Relaxed structures: amorphous Fe69P16B8Ta7

A learned potential made each cell by melting and quenching, and DFT then relaxed it at 0 K.

A cell of the glass, with its volume free (B8Fe67P15Ta7), relaxed in r2SCAN:
97
Lattice="10.4234 0 0 0 10.4234 0 0 0 10.4234" pbc="T T T"
Fe 6.147 1.766 0.065
Fe 4.389 10.238 0.277
Ta 4.603 4.131 0.351
Fe 8.607 0.739 0.55
P 6.685 5.876 0.609
Fe 3.231 2.103 0.698
B 8.018 2.732 0.823
Ta 0.766 1.202 0.993
Fe 1.676 4.082 1.011
Fe 2.113 8.98 1.002
Fe 9.286 5.282 1.097
Fe 1.262 6.626 1.274
P 4.25 8.128 1.277
Fe 7.971 7.631 1.72
Fe 6.269 9.678 1.732
Fe 10.159 8.976 1.786
Fe 6.683 3.918 1.941
B 2.96 0.573 2.033
Fe 4.886 1.447 2.188
Fe 9.541 3.202 2.339
Fe 3.385 5.938 2.286
Fe 5.734 6.853 2.413
Fe 7.42 1.639 2.494
P 8.245 9.907 2.739
P 9.887 6.817 2.914
Fe 1.697 2.297 3.02
Fe 3.742 3.562 2.962
Fe 3.957 9.43 3.012
Fe 9.835 0.989 3.142
Fe 1.543 10.059 3.135
Fe 1.057 4.759 3.176
Fe 7.949 5.501 3.316
B 5.791 2.812 3.444
Ta 1.691 7.547 3.758
Fe 5.477 4.883 3.921
Fe 6.798 8.762 4.158
Fe 5.997 0.837 4.253
Fe 3.388 1.057 4.328
Fe 9.831 9.051 4.258
Fe 7.686 3.074 4.422
P 3.056 5.341 4.477
Fe 4.348 7.304 4.489
Fe 10.369 2.898 4.805
P 6.511 6.659 4.886
Fe 8.564 0.627 5.118
Fe 0.993 0.753 5.076
Fe 8.902 6.91 5.075
P 4.77 9.499 5.106
Fe 2.404 3.186 5.233
P 9.19 4.672 5.233
Fe 5.03 3.043 5.381
Fe 0.92 5.373 5.488
Fe 2.521 9.37 5.705
Fe 7.112 4.862 6.112
Fe 0.537 7.881 6.111
P 6.855 1.75 6.305
Fe 2.84 6.808 6.324
P 8.762 8.977 6.296
Fe 6.593 9.853 6.353
Fe 4.817 5.454 6.538
Fe 4.58 0.938 6.575
P 10.086 1.684 6.693
Fe 2.066 1.477 7.13
Fe 4.563 8.325 7.114
Fe 9.319 5.72 7.224
P 3.56 3.218 7.265
Ta 7.077 7.421 7.343
Fe 0.473 10.004 7.385
P 1.076 6.133 7.539
Fe 0.475 3.776 7.588
Fe 8.512 3.144 7.677
P 3.32 10.017 7.911
Ta 5.956 3.206 8.102
B 7.569 5.094 8.129
Ta 8.194 0.327 8.207
Fe 9.7 7.987 8.165
B 4.036 6.76 8.278
Fe 5.629 10.046 8.526
Fe 3.031 5.017 8.577
Ta 2.063 8.021 8.778
Fe 10.394 1.503 8.889
Fe 4.067 1.651 8.936
Fe 5.696 5.744 8.894
B 9.14 4.695 8.98
Fe 1.93 2.957 9.318
B 8.091 2.222 9.524
Fe 2.129 0.316 9.559
Fe 0.637 5.464 9.627
Fe 8.247 6.5 9.565
Fe 0.004 9.719 9.813
Fe 7.418 4.119 9.94
Fe 5.856 7.997 9.996
Fe 8.141 8.839 10.055
B 6.683 10.221 10.218
Fe 9.861 3.285 10.257
Fe 3.52 6.52 10.364
P 10.138 7.555 10.359

A cell of the glass, with its volume free (B8Fe71P17Ta7), relaxed in r2SCAN:
103
Lattice="10.6558 0 0 0 10.6558 0 0 0 10.6558" pbc="T T T"
P 0.09 3.97 0.076
Fe 8.626 4.887 0.099
Fe 9.708 7.856 0.168
P 2.981 8.394 0.241
Fe 3.684 10.467 0.439
Fe 5.422 8.113 0.597
Fe 9.378 2.405 0.699
Fe 6.174 5.568 0.889
Fe 9.865 10.526 0.868
B 1.667 0.349 0.953
Fe 7.449 9.405 1.047
Fe 6.986 3.068 1.243
Fe 10.583 5.898 1.43
Ta 2.958 2.371 1.466
P 7.903 0.937 1.552
P 3.344 4.956 1.615
Fe 7.905 7.016 1.743
Fe 5.556 1.082 1.769
Fe 0.91 8.986 1.752
Fe 2.245 6.876 1.963
B 9.216 8.832 1.982
B 3.539 8.677 2.082
Fe 0.559 1.107 2.446
Fe 0.475 3.717 2.389
Fe 5.015 3.741 2.521
Fe 8.635 4.551 2.546
Fe 2.954 0.008 2.653
Fe 4.627 6.751 2.662
Fe 5.391 9.371 2.773
Fe 9.12 2.083 3.095
Fe 10.158 7.435 3.148
P 6.527 5.325 3.152
Fe 7.107 0.436 3.571
Fe 7.638 8.659 3.607
Fe 10.009 10.046 3.639
P 1.857 2.283 3.789
Fe 6.804 2.948 3.805
Fe 2.905 4.307 3.752
B 10.179 5.403 3.768
Ta 4.321 1.618 4.099
Fe 1.457 6.315 4.167
Fe 8.249 6.315 4.324
Ta 3.32 8.739 4.406
Fe 5.86 7.065 4.728
Fe 1.798 0.223 4.794
Fe 0.655 4.002 4.77
P 3.66 6.307 4.954
Fe 8.926 4.099 5.103
P 9.245 8.228 5.145
Fe 0.811 8.616 5.133
P 5.93 9.518 5.129
Fe 10.499 1.736 5.17
P 8.235 1.886 5.208
Ta 4.928 4.21 5.317
Fe 8.403 10.234 5.565
Fe 6.251 1.07 5.738
B 0.151 10.477 5.889
Fe 2.51 2.451 6.039
P 7.114 5.378 6.071
Ta 10.296 6.239 6.151
Fe 4.142 0.17 6.357
Fe 2.332 4.829 6.402
B 4.607 2.239 6.52
Fe 2.267 7.252 6.458
Fe 6.902 3.189 6.597
Fe 4.587 8.459 6.696
Ta 7.419 7.744 6.796
P 10.539 3.781 6.939
Fe 2.057 9.733 7.002
Fe 4.419 6.142 7.313
Fe 8.551 1.106 7.408
Fe 0.604 1.201 7.482
Fe 9.922 9.559 7.493
Fe 6.596 10.073 7.571
Fe 8.449 4.838 7.928
Fe 5.823 1.605 8.107
Fe 4.3 3.722 8.091
Fe 0.749 7.762 8.13
Fe 3.054 1.436 8.297
B 7.711 2.663 8.33
Fe 1.62 3.486 8.388
P 9.263 7.333 8.364
P 2.151 5.864 8.49
Fe 3.139 7.939 8.619
Fe 4.156 10.064 8.688
Fe 5.711 8.001 8.812
Fe 9.644 2.917 8.919
Fe 10.47 5.566 9.17
P 5.663 5.686 9.182
P 9.884 0.611 9.293
Fe 8.283 9.4 9.281
Fe 6.781 3.791 9.592
Ta 1.316 9.89 9.599
B 3.072 2.876 9.806
Fe 7.601 6.817 9.824
Fe 7.625 1.177 9.9
P 5.988 10.222 9.99
Fe 4.834 1.727 10.196
Fe 1.08 1.886 10.27
Fe 3.852 6.374 10.406
Fe 1.306 7.126 10.359
Fe 2.1 4.609 10.47
Fe 4.617 4.016 10.619

A cell of the glass, with its volume free (B8Fe67P15Ta7), relaxed in r2SCAN:
97
Lattice="10.4611 0 0 0 10.4611 0 0 0 10.4611" pbc="T T T"
Fe 6.159 9.497 0.138
Fe 8.512 9.781 0.11
B 8.46 4.482 0.219
Fe 0.077 0.776 0.327
Ta 2.186 2.535 0.294
Ta 7.333 6.758 0.542
P 1.218 4.742 0.617
Fe 7.952 2.445 0.77
Fe 2.353 6.681 0.824
Fe 9.786 5.87 1.04
Fe 2.537 0.088 1.198
Fe 5.068 7.613 1.314
P 1.383 8.59 1.535
Fe 5.222 4.84 1.568
Fe 9.661 8.319 1.719
P 4.671 9.88 1.71
Fe 6.55 0.777 1.953
Ta 10.098 3.351 2.084
Fe 7.783 4.605 2.134
Fe 4.135 2.442 2.226
P 1.063 1.324 2.402
Fe 2.407 4.576 2.437
Ta 9.073 0.348 2.487
P 6.355 3.026 2.46
Fe 7.255 8.774 2.463
Fe 3.232 8.431 2.599
P 3.797 6.305 2.713
Fe 0.792 6.784 3.12
Fe 6.108 6.407 3.151
Fe 8.645 6.426 3.323
Fe 1.137 9.752 3.42
Fe 8.185 2.308 3.736
Fe 4.388 0.111 3.793
Fe 1.879 2.837 3.83
Fe 4.28 4.243 4.067
B 3.671 2.026 4.342
Fe 5.66 2.092 4.288
B 2.973 9.164 4.332
Ta 9.483 8.626 4.379
Fe 7.047 4.334 4.503
Fe 9.73 4.461 4.479
Fe 7.102 0.001 4.632
Fe 10.397 1.386 4.589
P 7.019 8.016 4.646
Fe 1.739 5.221 4.807
Fe 3.748 7.173 4.835
B 10.336 6.543 5.119
Fe 2.382 0.545 5.165
Fe 1.562 8.003 5.276
Fe 5.907 6.146 5.551
P 0.746 3.207 5.807
P 7.155 2.254 5.957
Fe 4.004 9.406 6.012
Fe 8.268 6.511 6.061
P 0.292 9.908 6.125
Fe 3.086 2.91 6.155
P 3.851 5.275 6.167
Fe 8.814 0.865 6.426
Fe 5.104 1.052 6.359
Fe 8.294 9.115 6.516
Fe 5.403 3.628 6.577
Fe 6.056 8.428 6.738
Fe 10.219 5.104 6.834
Fe 7.793 4.239 7.01
Fe 1.949 6.21 6.992
B 3.144 0.629 7.126
Fe 1.177 1.336 7.118
Ta 10.236 7.654 7.412
Fe 4.01 7.361 7.491
Fe 2.115 9.171 7.531
Fe 9.604 2.804 7.589
Ta 6.224 5.922 8.045
Fe 1.454 3.641 8.125
Fe 3.743 4.588 8.348
Fe 4.581 10.109 8.34
Fe 7.089 10.354 8.286
Fe 3.795 2.162 8.371
Fe 10.019 10.229 8.36
Fe 7.832 8.065 8.624
Fe 6.331 2.322 8.716
Fe 8.722 5.612 8.82
B 0.488 1.812 9.029
P 2.346 7.234 9.023
B 8.169 3.53 9.136
P 5.607 8.057 9.107
Fe 2.184 0.456 9.173
Fe 0.642 5.865 9.236
Fe 8.712 1.462 9.28
Fe 10.149 3.527 9.88
P 9.554 7.585 9.925
Fe 0.922 8.891 9.89
Fe 6.525 4.42 9.991
Fe 4.409 6.14 10.05
B 6.905 0.879 10.244
Fe 3.546 8.884 10.197
P 4.523 3.435 10.267
Fe 4.634 1.027 10.425

A cell of the glass, with its volume free (B8Fe71P17Ta7), relaxed in r2SCAN:
103
Lattice="10.6296 0 0 0 10.6296 0 0 0 10.6296" pbc="T T T"
Ta 6.416 7.179 0.035
Fe 5.735 1.629 0.213
Fe 8.738 5.054 0.353
Fe 5.926 4.504 0.466
Fe 4.212 9.636 0.6
Fe 9.846 10.361 0.562
Fe 2.317 4.983 0.689
P 0.335 6.139 0.846
Fe 6.61 9.903 0.927
P 8.583 8.495 0.982
Fe 7.823 3.121 1.45
Fe 10.621 3.939 1.388
Fe 0.452 8.439 1.529
Fe 2.008 2.541 1.607
P 4.068 0.971 1.833
Fe 1.678 0.15 1.93
Fe 8.168 0.914 1.936
Fe 4.478 3.212 1.901
P 7.235 5.529 1.987
P 4.864 8.181 2.125
Fe 4.725 5.814 2.288
Fe 9.218 6.701 2.257
Fe 2.64 7.513 2.456
Fe 6.997 7.827 2.539
Fe 10.282 1.876 2.619
P 2.744 4.462 2.798
Fe 0.794 5.735 2.95
P 7.42 9.843 3.045
B 1.645 9.241 3.222
Fe 3.72 9.925 3.23
Fe 5.992 1.548 3.254
B 8.154 2.394 3.445
Fe 6.379 3.932 3.383
Fe 9.133 4.196 3.447
Fe 10.158 10.138 3.463
Fe 3.046 2.008 3.664
Fe 0.938 3.583 4.111
Fe 7.35 6.134 4.217
Fe 0.58 7.857 4.186
Fe 4.941 7.377 4.268
Fe 7.91 0.647 4.481
P 9.669 6.309 4.451
Fe 1.55 0.267 4.57
Fe 2.738 5.774 4.575
Fe 8.597 8.558 4.581
Fe 5.768 9.602 4.571
P 4.846 5.097 4.681
B 2.868 3.765 5.03
Fe 2.85 8.562 5.004
P 4.014 0.5 5.221
Fe 4.858 2.805 5.179
Ta 10.082 1.951 5.362
Fe 7.513 3.027 5.361
B 9.171 10.462 5.748
P 6.454 7.781 5.839
Fe 9.407 4.596 5.856
Fe 6.129 0.963 6.026
P 1.61 6.941 6.117
Fe 2.309 2.175 6.157
Fe 6.493 5.214 6.241
Fe 8.489 6.942 6.315
Ta 0.161 9.105 6.399
B 8.17 1.141 6.497
Fe 1.399 4.601 6.491
B 0.894 0.764 6.729
Fe 2.599 10.239 6.671
Ta 4.181 6.755 6.768
Fe 7.598 9.613 6.795
Fe 3.901 4.191 6.876
Fe 4.888 9.4 6.926
Fe 6.144 3.31 7.496
Fe 8.67 2.951 7.573
B 10.166 4.54 7.679
Ta 4.34 1.524 7.845
Fe 0.417 2.723 7.75
Fe 0.146 6.55 7.824
Fe 2.246 8.207 7.927
B 2.528 3.165 8.051
Fe 6.552 7.542 8.082
P 9.013 8.107 8.072
Ta 9.66 0.487 8.194
Fe 6.991 1.009 8.276
Ta 8.141 5.422 8.449
Fe 1.765 0.841 8.538
Fe 2.64 5.406 8.652
Fe 5.429 5.412 8.683
P 3.485 9.962 8.828
Fe 0.196 8.942 9.165
Fe 5.743 9.847 9.206
Fe 4.196 7.821 9.271
Fe 0.17 4.903 9.547
Fe 7.209 3.211 9.64
Fe 4.145 3.535 9.622
Fe 8.013 9.324 9.564
Fe 1.631 3.102 9.893
Fe 9.552 7.154 10.11
Fe 1.83 7.161 10.18
P 7.978 0.938 10.285
Fe 9.719 2.463 10.307
Fe 3.373 1.247 10.379
P 4.134 5.943 10.536
Fe 1.955 9.566 10.457
P 0.901 1.07 10.571
